Relaxed surfaces of La5YS8 (I-4)

Miller indices refer to the conventional cell with roughly a = 8.6 Å, c = 8.8 Å. A slab's termination, or an adsorbate's site, needn't be the most stable one. Unless it was free, the lattice is the bulk crystal's, which may come from another functional.

A (112) slab (15 La, 24 S and 3 Y atoms), relaxed in r2SCAN+rVV10 with the first 18 atoms held:
42
Lattice="7.493 0 0 0 12.2096 0 0 0 26.143" pbc="T T F"
S 5.848 1.557 11.185
S 2.179 7.636 11.243
S 0.943 3.645 11.378
S 4.658 5.415 11.36
S 3.144 10.679 11.931
S 6.972 10.652 11.984
La 1.182 0.769 12.366
La 4.908 8.403 12.368
S 3.422 2.46 13.143
La 2.41 5.335 13.24
S 7.196 6.794 13.166
La 6.162 3.806 13.26
La 4.909 0 13.694
Y 1.162 9.157 13.694
S 3.329 7.662 14.725
S 7.152 1.531 14.783
S 5.917 9.75 14.918
S 2.139 11.52 14.9
S 3.15 9.383 7.995
S 6.933 11.932 8.007
S 5.562 4.319 8.472
S 1.937 4.66 8.486
La 0.026 2.327 8.842
La 3.761 6.779 8.851
La 4.804 11.183 9.535
S 2.429 0.811 9.587
S 6.096 8.441 9.588
La 1.078 10.179 9.592
Y 3.625 3.159 10.236
La 7.373 5.984 10.183
S 0.592 4.598 15.707
S 4.41 4.533 15.778
La 2.4 2.194 15.904
La 6.189 6.979 15.921
La 3.626 9.905 16.718
La 7.37 11.465 16.717
S 4.692 0.527 16.891
Y 6.252 2.78 16.897
S 0.962 8.702 16.907
La 2.506 6.307 17.133
S 0.744 1.568 18.133
S 4.644 7.735 18.165

A (121) slab (15 La, 24 S and 3 Y atoms), relaxed in r2SCAN+rVV10 with the first 18 atoms held:
42
Lattice="7.493 0 0 -0.0649 12.2491 0 0 0 26.0318" pbc="T T F"
S 0.186 11.573 11.078
S 3.941 5.39 11.155
S 1.515 7.537 11.348
S 5.141 9.321 11.373
S 2.911 2.284 11.778
S 6.738 2.318 11.828
La 4.974 0.026 12.276
La 1.202 4.616 12.264
S 6.42 6.329 13.062
S 2.665 10.568 13.061
Y 3.682 7.685 13.158
La 7.429 9.21 13.166
La 1.207 0.794 13.605
La 4.953 3.872 13.599
S 2.705 5.462 14.606
S 6.396 11.527 14.683
S 4.034 1.425 14.877
S 0.167 3.209 14.901
S 6.942 1.053 7.978
S 2.945 3.526 7.968
S 4.24 8.273 8.363
S 0.478 8.606 8.377
La 2.384 6.178 8.767
La 6.112 10.717 8.769
S 3.799 0.091 9.436
La 5.137 2.763 9.432
Y 1.379 1.93 9.511
S 0.062 4.539 9.491
La 6.231 6.997 10.128
La 2.468 9.898 10.088
S 5.366 8.442 15.45
S 1.678 8.487 15.656
La 7.436 6.073 15.822
La 3.605 10.863 15.794
Y 6.234 1.497 16.469
La 2.475 3.05 16.67
S 1.323 0.372 16.806
S 5.142 4.211 16.814
La 3.621 6.681 16.987
La 7.198 10.197 17.008
S 5.143 11.819 17.993
S 1.495 5.26 18.054

A (100) slab (15 La, 24 S and 3 Y atoms), relaxed in r2SCAN+rVV10 with the first 16 atoms held:
42
Lattice="8.6335 0 0 0 8.6896 0 0 0 28.5471" pbc="T T F"
S 7.138 3.932 12.137
S 5.905 6.933 12.094
La 6.486 1.079 12.561
S 0.657 0.413 12.975
S 3.703 1.756 13.069
La 1.081 3.265 13.627
La 3.235 7.61 13.65
S 0.614 6.101 14.208
S 3.66 4.758 14.302
La 6.464 5.424 14.715
S 5.812 8.276 15.14
S 7.045 2.589 15.183
La 0 0 15.797
Y 4.317 2.172 15.797
S 1.589 2.589 16.41
S 2.822 8.276 16.453
S 3.204 8.248 7.897
La 2.272 5.734 8.446
S 4.921 4.88 8.695
S 8.131 5.978 8.872
La 5.7 7.619 9.231
La 7.379 3.293 9.44
S 8.089 0.456 9.934
S 5.05 1.706 10.055
La 2.288 0.885 10.3
S 1.567 3.62 10.513
S 2.655 6.785 11.009
La 4.263 4.283 11.467
Y 8.587 6.67 11.547
La 2.148 5.399 16.671
S 8.001 6.044 17.195
S 4.898 4.822 17.265
La 7.335 3.289 18.177
La 5.476 7.609 18.188
S 4.854 1.846 18.623
S 8.013 0.316 18.791
La 2.118 1.123 18.84
S 1.241 3.889 19.55
Y 0.245 6.464 19.655
S 2.912 7.115 19.715
La 4.029 4.447 19.913
S 6.54 5.538 20.341

A (211) slab (15 La, 24 S and 3 Y atoms), relaxed in r2SCAN+rVV10 with the first 18 atoms held:
42
Lattice="7.493 0 0 0.0649 12.2491 0 0 0 26.0893" pbc="T T F"
S 0.232 8.353 11.12
S 3.966 2.261 11.212
S 5.249 6.267 11.348
S 1.487 4.381 11.361
S 2.976 11.517 11.892
S 6.803 11.457 11.896
Y 1.227 1.495 12.337
La 5.018 9.144 12.348
S 6.554 3.134 13.119
La 3.727 4.551 13.213
La 7.493 6.085 13.219
S 2.77 7.474 13.215
La 4.975 0.721 13.651
La 1.267 9.924 13.663
S 2.687 2.215 14.648
S 6.485 8.372 14.741
S 0.211 0.129 14.877
S 4.006 10.493 14.889
S 3.041 0.504 7.961
S 6.829 9.981 8.01
S 4.288 5.197 8.409
S 0.458 5.617 8.435
La 2.43 3.083 8.84
Y 6.172 7.563 8.972
La 1.428 10.96 9.499
La 5.191 11.88 9.508
S 3.89 9.179 9.56
S 0.127 1.436 9.651
La 2.536 6.767 10.136
La 6.289 3.905 10.155
S 5.468 5.364 15.533
S 1.811 5.377 15.648
Y 3.767 7.772 15.778
La 7.46 2.914 15.876
La 6.277 10.617 16.645
La 2.537 12.201 16.677
S 5.146 1.159 16.846
S 1.502 9.363 16.815
La 3.667 3.585 17.018
La 7.345 7.004 17.054
S 5.131 8.399 18
S 1.536 2.178 18.107

A (132) slab (25 La, 40 S and 5 Y atoms), relaxed in r2SCAN+rVV10 with the first 29 atoms held:
70
Lattice="7.493 0 0 -2.5842 18.6965 0 0 0 28.554" pbc="T T F"
S 5.12 14.26 12.024
S 6.489 4.939 12.082
La 6.175 1.898 12.43
S 2.622 6.686 12.443
S 5.159 8.954 12.578
La 3.597 16.588 13.026
S 3.901 3.429 13.537
La 2.434 0.915 13.602
S 0.327 11.729 13.825
S 1.357 14.896 13.799
Y 1.162 4.743 13.888
La 2.39 9.417 13.888
S 4.154 11.752 13.88
La 4.91 6.239 14.183
S 0.146 7.592 14.336
S -1.069 16.968 14.394
La -1.383 13.927 14.742
S 5.141 0.019 14.755
S 0.186 2.287 14.89
La 6.116 9.92 15.338
S 3.836 15.458 15.849
La 2.369 12.944 15.913
S 2.846 5.061 16.137
S 3.876 8.228 16.111
La 4.909 2.75 16.2
S 6.673 5.085 16.192
Y 1.097 16.772 16.2
La 4.845 18.268 16.495
S 2.665 0.925 16.648
S 0.294 1.57 8.047
S -1.334 16.801 8.852
La 5.03 14.27 9.2
La -0.195 4.088 9.286
S 1.719 6.251 9.264
S 5.431 6.581 9.342
Y 3.794 18.386 9.507
La 2.421 0.793 9.596
S 4.96 2.283 9.672
S 4.205 11.477 9.798
S 0.051 13.317 10.113
La 3.534 8.534 10.17
S 2.748 15.655 10.165
La 3.715 4.636 10.736
S 1.185 10.023 11.135
La -0.058 7.485 11.254
S 1.422 2.903 11.404
La 0.002 16.042 11.401
S -2.107 18.427 11.626
S 1.699 18.413 11.573
Y -1.336 11.494 11.676
La 2.334 12.76 11.69
S 1.401 10.282 16.624
S 5.18 12.104 17.026
La 1.064 7.383 17.098
S 0.18 14.276 17.137
La 1.137 3.264 17.526
La 4.594 6.235 18.199
Y 3.664 10.065 18.213
S 6.565 1.576 18.338
S 6.2 8.855 18.377
La 4.899 14.705 18.485
S 2.889 16.932 18.575
S -0.707 17.069 18.571
La -0.073 11.501 18.776
S 3.67 3.466 18.961
La 3.981 0.589 19.077
S 2.592 12.653 19.074
S 2.661 7.922 19.387
La 1.045 15.062 19.686
S -1.081 13.446 20.506

A (123) slab (25 La, 40 S and 5 Y atoms), relaxed in r2SCAN+rVV10 with the first 29 atoms held:
70
Lattice="7.493 0 0 2.5193 18.6533 0 0 0 28.638" pbc="T T F"
La 4.929 9.303 11.968
S 0.943 1.331 12.136
S 2.222 10.75 12.172
S 4.658 3.073 12.454
La 3.701 16.974 12.56
S 2.179 5.275 12.761
Y 3.682 12.969 13.138
S 5.941 18.486 13.643
La 7.428 15.966 13.718
S 5.848 11.306 13.867
La 6.162 1.132 14.015
La 4.908 5.815 14.011
S 3.144 8.132 14.013
S 6.972 8.096 14.061
La 2.41 2.637 14.285
S 7.196 4.084 14.489
S 8.436 13.319 14.453
S 4.658 15.061 14.771
La 8.675 10.308 14.877
S 9.672 17.263 15.078
Y 1.162 6.304 15.455
La 4.909 9.301 16.035
S 3.422 11.82 15.96
S 3.329 4.64 16.184
S 0.625 1.467 16.33
La 6.162 13.12 16.332
La 4.908 17.803 16.328
S 4.452 1.431 16.378
La 2.41 14.625 16.602
S 9.526 16.756 8.091
S 8.565 13.188 8.972
La 2.278 10.66 9.326
La 0.081 0.538 9.385
S 5.56 2.568 9.38
S 1.952 2.887 9.468
La 3.591 14.756 9.493
La 7.492 15.915 9.731
S 5.012 17.511 9.812
S 3.225 7.969 9.852
S 7.223 9.806 10.23
La 3.777 4.905 10.273
S 4.545 12.012 10.413
Y 3.632 1.078 10.878
S 6.035 6.398 11.315
La 7.371 3.869 11.356
S 8.391 18.014 11.489
La 7.32 12.459 11.55
La 1.119 7.795 11.732
S 5.613 14.799 11.703
S 9.458 14.791 11.778
S 5.958 6.617 16.747
S 7.21 15.977 16.736
S 2.104 8.385 17.082
La 6.288 3.734 17.238
S 7.177 10.532 17.265
Y 8.633 18.185 17.498
La 2.673 2.507 18.361
La 3.626 6.381 18.517
S 3.171 16.715 18.464
S 1.032 5.115 18.555
La 2.38 11.045 18.657
S 7.967 13.395 18.784
La 7.386 7.897 18.858
S 4.361 13.187 18.962
S 6.304 18.417 19.076
S 4.71 9.161 19.198
La 5.829 15.625 19.176
S 4.68 4.008 19.532
Y 6.27 11.385 19.596
S 8.217 9.906 20.646

A (101) slab (10 La, 16 S and 2 Y atoms), relaxed in r2SCAN+rVV10 with the first 11 atoms held:
28
Lattice="7.493 0 0 2.5193 7.0568 0 0 0 27.3012" pbc="T T F"
S 7.704 6.233 11.472
La 8.695 3.501 11.648
S 3.941 4.607 12.425
S 2.705 1.156 12.485
La 9.947 7.011 13.182
S 6.42 2.696 13.357
La 6.181 5.679 13.945
S 9.008 4.405 14.571
Y 3.682 2.595 14.713
S 5.365 0.444 15.442
S 1.699 0.394 15.475
La 1.59 2.246 8.179
S 4.097 0.828 8.307
Y 8.604 6.185 8.987
S 6.911 4.046 9.12
S 3.052 4.318 9.163
La 5.049 6.202 10.129
S 7.64 0.961 10.256
La 4.933 2.374 10.673
S 5.155 4.361 16.262
La 7.483 2.57 16.368
La 2.329 5.698 17.201
S 2.746 2.744 17.578
La 6.121 7.036 17.725
S 7.535 4.643 18.524
S 6.182 1.091 18.561
La 5.041 3.55 19.119
S 4.076 6.093 19.384

A (233) slab (30 La, 48 S and 6 Y atoms), relaxed in r2SCAN+rVV10 with the first 32 atoms held:
84
Lattice="12.2493 0 0 -0.0397 14.3254 0 0 0 28.172" pbc="T T F"
S 11.453 5.944 12.228
S 5.25 13.034 12.191
S 0.09 0.307 12.466
S 4.31 7.469 12.48
La 0.668 3.288 12.745
La 3.727 10.454 12.761
S 8.274 8.697 12.899
S 8.327 1.472 12.97
La 4.491 4.608 12.989
La 12.13 11.758 12.988
Y 1.422 7.201 13.45
S 9.174 12.611 13.357
La 2.967 0.029 13.458
S 7.409 5.453 13.47
S 11.374 9.132 14.037
S 5.329 2.042 14.073
S 10.435 3.566 14.326
S 6.175 10.73 14.312
La 9.851 6.552 14.607
La 6.753 13.712 14.591
S 2.15 4.795 14.744
La 10.616 0.705 14.835
La 6.006 7.855 14.834
S 2.163 11.895 14.815
S 3.05 8.708 15.202
S 1.285 1.551 15.316
Y 7.547 3.298 15.295
La 9.052 10.452 15.303
S 5.25 5.23 15.882
S 11.414 12.465 15.919
S 0.051 6.827 16.157
S 4.27 13.989 16.171
S 2.971 10.571 8.006
S 1.406 3.3 8.063
S 4.915 6.475 8.545
S 11.877 13.753 8.605
S 4.117 0.872 8.83
S 0.204 8.068 8.799
La 3.862 3.935 9.094
La 0.531 11.153 9.101
La 12.074 5.28 9.318
La 4.581 12.431 9.334
La 3.039 8.173 9.613
Y 1.41 1.068 9.664
S 9.251 6.271 9.764
S 7.401 13.354 9.806
S 11.249 2.654 10.394
S 5.543 9.859 10.423
S 10.255 11.179 10.595
S 6.321 4.026 10.655
La 6.681 7.01 10.727
La 9.978 14.163 10.714
S 2.188 5.464 11.008
S 2.18 12.585 11.032
La 5.975 1.261 11.144
La 10.669 8.448 11.139
S 3.098 2.289 11.602
La 9.104 4.02 11.667
S 1.284 9.397 11.674
Y 7.495 11.256 11.7
La 3.852 2.731 16.498
La 0.536 9.918 16.488
S 8.304 0.79 16.584
S 8.305 7.882 16.567
La 12.185 3.813 16.701
La 4.378 10.996 16.688
Y 1.419 13.65 16.892
La 2.857 6.534 17.048
S 9.318 4.742 17.183
S 7.173 11.878 17.396
S 11.534 1.059 17.919
S 5.165 8.354 17.879
S 6.305 2.947 18.139
La 6.834 5.828 18.161
S 10.277 10.09 18.165
La 9.749 12.985 18.202
S 2.217 4.162 18.313
S 2.109 11.536 18.295
La 6.215 0.098 18.429
La 10.39 7.22 18.392
Y 7.568 9.435 18.583
La 9.118 2.358 18.815
S 8.187 7.348 20.116
S 8.372 0.04 20.193

A (001) slab (30 La, 48 S and 6 Y atoms), relaxed in r2SCAN+rVV10 with the first 32 atoms held:
84
Lattice="8.6335 0 0 0 17.2669 0 0 0 28.6744" pbc="T T F"
S 3.703 2.728 12.165
S 4.93 5.905 12.165
S 3.703 11.362 12.165
S 4.93 14.539 12.165
Y 4.317 0 12.581
Y 4.317 8.633 12.581
S 7.045 0.614 12.997
S 1.589 8.02 12.997
S 7.045 9.247 12.997
S 1.589 16.653 12.997
La 1.081 2.17 13.674
La 7.552 6.464 13.674
La 1.081 10.803 13.674
La 7.552 15.097 13.674
S 7.138 3.66 14.34
S 1.495 4.973 14.34
S 7.138 12.293 14.34
S 1.495 13.607 14.34
La 4.317 4.317 14.753
La 4.317 12.95 14.753
S 3.66 1.495 15.167
S 4.973 7.138 15.167
S 3.66 10.128 15.167
S 4.973 15.772 15.167
La 6.464 1.081 15.833
La 2.17 7.552 15.833
La 6.464 9.715 15.833
La 2.17 16.186 15.833
S 0.614 1.589 16.51
S 8.02 7.045 16.51
S 0.614 10.222 16.51
S 8.02 15.678 16.51
S 0.984 1.543 7.912
S 0.984 10.176 7.912
S 6.033 3.833 8.627
Y 0.115 3.895 8.628
Y 0.115 12.528 8.628
S 6.033 12.466 8.627
S 2.63 4.865 8.712
S 2.63 13.499 8.712
La 3.51 2.153 9.232
La 3.51 10.787 9.232
La 5.169 6.451 9.399
La 5.169 15.084 9.399
S 5.897 0.604 9.943
S 5.897 9.237 9.943
S 2.898 8.05 10.12
S 2.898 16.684 10.12
La 0.094 0.136 10.279
La 0.094 8.769 10.279
S 7.987 5.986 10.565
S 7.987 14.62 10.565
S 0.625 2.873 11.004
S 0.625 11.507 11.004
La 6.46 3.285 11.522
La 2.101 5.451 11.504
La 6.46 11.918 11.522
La 2.101 14.084 11.504
Y 8.608 4.345 16.522
Y 8.608 12.978 16.522
S 5.965 3.782 17.28
S 2.642 4.838 17.296
S 5.965 12.415 17.28
S 2.642 13.471 17.296
La 3.357 2.173 18.32
La 5.26 6.443 18.312
La 3.357 10.807 18.32
La 5.26 15.076 18.312
S 5.885 0.741 18.776
S 2.75 7.868 18.784
S 5.885 9.375 18.776
S 2.75 16.502 18.784
La 0.007 8.62 18.916
La 0.007 17.253 18.916
La 6.845 3.301 19.91
La 1.819 5.285 19.943
S 7.705 6.031 19.862
La 6.845 11.935 19.91
La 1.819 13.919 19.943
S 7.705 14.664 19.862
S 0.968 2.532 19.965
S 0.968 11.166 19.965
S 4.338 4.307 20.386
S 4.338 12.94 20.386

A (211) slab (15 La, 24 S and 3 Y atoms), relaxed in r2SCAN+rVV10 with the first 17 atoms held:
42
Lattice="7.493 0 0 0.0649 12.2491 0 0 0 26.2376" pbc="T T F"
S 3.966 2.261 11.212
S 5.249 6.267 11.348
S 1.487 4.381 11.361
S 2.976 11.517 11.892
S 6.803 11.457 11.896
Y 1.227 1.495 12.337
La 5.018 9.144 12.348
S 6.554 3.134 13.119
La 3.727 4.551 13.213
La 7.493 6.085 13.219
S 2.77 7.474 13.215
La 4.975 0.721 13.651
La 1.267 9.924 13.663
S 2.687 2.215 14.648
S 6.485 8.372 14.741
S 0.211 0.129 14.877
S 4.006 10.493 14.889
S 2.983 0.498 7.943
S 4.32 5.199 8.404
S 0.533 5.541 8.403
La 2.386 3.108 8.84
Y 6.128 7.285 9.045
S 4.11 9.227 9.465
S 0.09 1.397 9.627
La 1.438 11.022 9.594
La 5.054 12.113 9.719
La 2.564 6.821 10.093
La 6.301 3.848 10.189
S 0.264 8.42 10.95
S 5.347 5.462 15.348
S 1.8 5.439 15.798
Y 3.611 7.82 15.82
La 7.492 2.918 16.069
La 6.282 10.573 16.634
La 2.548 12.203 16.676
S 5.149 1.108 16.753
S 1.43 9.333 16.834
La 3.868 3.668 17.197
La 7.12 6.781 17.217
S 5.008 8.454 17.993
S 1.746 2.133 18.151
S 6.332 4.353 18.326

A (101) slab (10 La, 16 S and 2 Y atoms), relaxed in r2SCAN+rVV10 with the first 11 atoms held:
28
Lattice="7.493 0 0 2.5193 7.0568 0 0 0 27.2215" pbc="T T F"
S 4.034 0.9 11.493
Y 8.72 6.146 11.635
S 6.738 3.946 12.397
S 2.911 3.995 12.364
La 4.975 6.133 13.16
S 7.66 0.869 13.277
La 4.953 2.168 13.945
S 7.704 6.233 14.518
La 8.695 3.501 14.694
S 2.705 1.156 15.531
S 3.941 4.607 15.471
La 2.431 5.532 8.079
S 2.793 2.718 8.364
La 3.725 0.084 8.791
S 6.402 1.024 9.155
S 7.623 4.719 9.392
La 4.995 3.487 10.077
S 3.915 6.282 10.33
La 1.088 2.202 10.708
S 6.453 2.672 16.296
La 9.938 6.949 16.416
La 6.172 5.822 17.207
S 8.903 4.413 17.639
Y 3.659 2.654 17.669
S 5.362 0.592 18.5
S 1.786 0.735 18.582
La 7.264 2.56 19.099
S 5.071 4.239 19.268

A (121) slab (15 La, 24 S and 3 Y atoms), relaxed in r2SCAN+rVV10 with the first 17 atoms held:
42
Lattice="7.493 0 0 -0.0649 12.2491 0 0 0 26.2497" pbc="T T F"
S 3.941 5.39 11.155
S 1.515 7.537 11.348
S 5.141 9.321 11.373
S 2.911 2.284 11.778
S 6.738 2.318 11.828
La 4.974 0.026 12.276
La 1.202 4.616 12.264
S 6.42 6.329 13.062
S 2.665 10.568 13.061
Y 3.682 7.685 13.158
La 7.429 9.21 13.166
La 1.207 0.794 13.605
La 4.953 3.872 13.599
S 2.705 5.462 14.606
S 6.396 11.527 14.683
S 4.034 1.425 14.877
S 0.167 3.209 14.901
S 6.838 1.091 7.992
S 4.254 8.352 8.347
S 0.46 8.619 8.372
La 6.022 10.718 8.763
La 2.392 6.336 8.856
S 3.652 0.183 9.357
S 0.276 4.455 9.453
La 5.068 2.774 9.564
Y 1.153 1.597 9.793
La 6.216 6.932 10.034
La 2.456 9.945 10.085
S 0.143 11.515 11.065
S 1.579 8.384 15.311
S 5.376 8.392 15.631
La 7.277 5.978 15.823
La 3.637 10.872 16.03
Y 6.234 1.509 16.47
La 2.481 3.159 16.634
S 1.355 0.453 16.7
S 5.089 4.276 16.834
La 3.308 7.024 17.174
La 0.018 10.177 17.151
S 1.341 5.283 18.047
S 5.404 11.825 18.047
S 2.498 9.453 18.288
